Relaxed structures: CsScS2

In CsScS2, every Cs atom was replaced by Rb or Tl. Each began in the structure of CsScS2, and the atoms and the lattice relaxed within its symmetry.

CsScS2 (P63/mmc), relaxed in TM (VASP):
{"group": "P6_3/mmc", "cell": {"a": 3.849, "c": 15.828}, "sites": [["Cs", "2c", "1/3", "2/3", 0.25], ["S", "4f", "1/3", "2/3", 0.5878], ["Sc", "2a", 0, 0, 0]]}

RbScS2 (P63/mmc), relaxed in TM (VASP):
{"group": "P6_3/mmc", "cell": {"a": 3.821, "c": 15.114}, "sites": [["Rb", "2c", "1/3", "2/3", 0.25], ["S", "4f", "1/3", "2/3", 0.5927], ["Sc", "2a", 0, 0, 0]]}

TlScS2 (P63/mmc), relaxed in r2SCAN (VASP):
{"group": "P6_3/mmc", "cell": {"a": 3.789, "c": 14.961}, "sites": [["S", "4f", "1/3", "2/3", 0.5947], ["Sc", "2a", 0, 0, 0], ["Tl", "2c", "1/3", "2/3", 0.25]]}

TlScS2 (P63/mmc), relaxed in TM (VASP):
{"group": "P6_3/mmc", "cell": {"a": 3.744, "c": 14.942}, "sites": [["S", "4f", "1/3", "2/3", 0.5959], ["Sc", "2a", 0, 0, 0], ["Tl", "2c", "1/3", "2/3", 0.25]]}

RbScS2 (P63/mmc), held on the lattice of CsScS2, relaxed in TM (VASP):
{"group": "P6_3/mmc", "cell": {"a": 3.849, "c": 15.829}, "sites": [["Rb", "2c", "1/3", "2/3", 0.25], ["S", "4f", "1/3", "2/3", 0.5903], ["Sc", "2a", 0, 0, 0]]}
